Relaxed structures from a DFT study of pyridine adsorbed on fluorinated rutile SnO2(110), with 4.7 terminal F and 4.7 bridging F per nm²

They can include metastable forms and reference structures, such as a clean host or a free molecule. Learned potentials proposed many of the starting structures, and made any amorphous part.

A slab (C5F24H5NO84Sn48), relaxed in r2SCAN+rVV10 with the first 78 atoms held:
167
Lattice="11.7086 0 0 4.0184 10.9974 0 0 0 35" pbc="T T F"
F 2.622 1.834 5.001
F 5.241 3.667 5.001
F 7.865 5.499 5.001
F 10.487 7.33 5.001
F 13.108 9.16 5.001
F 4.019 10.996 5
F 7.162 0.92 5.77
F 9.783 2.751 5.77
F 12.404 4.586 5.769
F 3.317 6.419 5.77
F 5.939 8.251 5.77
F 8.559 10.085 5.769
Sn 11.705 0.003 6.897
Sn 2.618 1.837 6.897
Sn 5.239 3.67 6.898
Sn 7.86 5.502 6.898
Sn 10.481 7.336 6.897
Sn 13.102 9.168 6.897
O 9.626 0.186 7.003
O 4.697 1.655 7.011
O 12.247 2.019 7.004
O 7.318 3.487 7.01
O 3.159 3.853 7.006
O 9.939 5.321 7.011
O 5.781 5.686 7.006
O 12.559 7.154 7.012
O 8.402 7.519 7.005
O 3.473 8.987 7.01
O 11.023 9.352 7.005
O 6.094 10.82 7.011
Sn 5.851 0.004 7.1
Sn 8.472 1.837 7.101
Sn 11.093 3.67 7.098
Sn 13.714 5.503 7.1
Sn 4.627 7.336 7.1
Sn 7.248 9.169 7.099
O 7.161 0.921 8.353
O 9.782 2.755 8.352
O 12.402 4.587 8.352
O 3.316 6.42 8.352
O 5.937 8.254 8.352
O 8.558 10.087 8.352
O 11.704 0.006 8.982
O 2.617 1.838 8.983
O 5.239 3.671 8.984
O 7.86 5.503 8.984
O 10.481 7.336 8.983
O 13.102 9.17 8.983
Sn 1.308 0.92 10.277
Sn 3.929 2.753 10.277
Sn 6.55 4.586 10.278
Sn 9.171 6.419 10.278
Sn 11.792 8.252 10.277
Sn 14.413 10.085 10.277
O 9.217 0.771 10.363
Sn 7.162 0.921 10.416
O 5.106 1.071 10.364
O 11.839 2.604 10.364
Sn 9.783 2.753 10.415
O 7.727 2.903 10.363
O 2.751 4.437 10.364
Sn 12.404 4.586 10.414
O 10.348 4.736 10.364
O 5.373 6.27 10.362
Sn 3.317 6.42 10.415
O 12.969 6.569 10.362
O 7.994 8.103 10.363
Sn 5.938 8.252 10.415
O 3.882 8.402 10.363
O 10.614 9.936 10.362
Sn 8.559 10.085 10.415
O 6.503 10.235 10.362
O 11.706 0.004 11.594
O 2.618 1.837 11.595
O 5.239 3.671 11.595
O 7.86 5.504 11.595
O 10.482 7.336 11.595
O 13.102 9.169 11.594
O 7.162 0.921 12.459
O 9.783 2.755 12.459
O 12.403 4.587 12.458
O 3.316 6.42 12.458
O 5.939 8.252 12.459
O 8.559 10.085 12.459
Sn 11.706 0.005 13.629
Sn 2.618 1.838 13.63
Sn 5.239 3.67 13.63
Sn 7.86 5.503 13.631
Sn 10.481 7.335 13.628
Sn 13.104 9.17 13.628
O 9.65 0.155 13.693
O 4.674 1.688 13.697
O 12.271 1.987 13.695
O 7.295 3.521 13.696
O 3.183 3.82 13.696
O 9.916 5.353 13.695
O 5.805 5.653 13.697
O 12.537 7.187 13.697
O 8.425 7.485 13.695
O 3.451 9.02 13.693
O 11.047 9.317 13.697
O 6.072 10.853 13.695
Sn 5.851 0.004 13.772
Sn 8.473 1.838 13.771
Sn 11.094 3.67 13.773
Sn 13.714 5.503 13.771
Sn 4.628 7.337 13.771
Sn 7.248 9.169 13.774
O 7.163 0.921 15.072
O 9.785 2.752 15.077
O 12.402 4.589 15.076
O 3.317 6.421 15.072
O 5.936 8.255 15.077
O 8.56 10.083 15.077
O 11.707 0.006 15.7
O 2.618 1.837 15.701
O 5.239 3.671 15.701
O 7.862 5.504 15.702
O 10.476 7.333 15.7
O 13.108 9.173 15.695
Sn 1.31 0.923 16.95
Sn 3.929 2.754 16.947
Sn 6.55 4.587 16.946
Sn 11.791 8.252 16.932
Sn 14.417 10.088 16.95
Sn 9.169 6.419 16.953
O 9.237 0.737 17.073
Sn 7.159 0.924 17.148
O 5.081 1.102 17.058
O 11.862 2.576 17.069
O 7.706 2.937 17.058
O 2.773 4.404 17.058
O 10.323 4.768 17.072
O 5.397 6.239 17.058
Sn 3.318 6.416 17.148
O 12.95 6.604 17.061
O 8.015 8.069 17.073
O 3.856 8.432 17.072
O 10.64 9.906 17.061
O 6.484 10.267 17.069
Sn 9.784 2.753 17.158
Sn 12.404 4.589 17.158
Sn 5.937 8.254 17.158
Sn 8.561 10.085 17.158
F 0.006 0.011 18.281
F 2.622 1.84 18.287
F 5.24 3.671 18.285
F 7.858 5.501 18.29
F 10.486 7.34 18.285
F 13.093 9.162 18.262
F 7.134 0.958 19.058
F 9.772 2.729 19.067
F 12.405 4.617 19.064
F 3.342 6.382 19.057
F 5.911 8.252 19.067
F 8.588 10.077 19.065
H 9.155 0.74 20.721
H 3.83 8.355 20.72
N 14.394 10.073 20.747
C 14.545 8.764 20.872
C 13.216 10.665 20.872
H 13.588 6.877 21.218
C 13.45 7.948 21.151
C 12.074 9.917 21.152
H 11.115 10.414 21.219
C 12.204 8.542 21.296
H 11.333 7.933 21.507
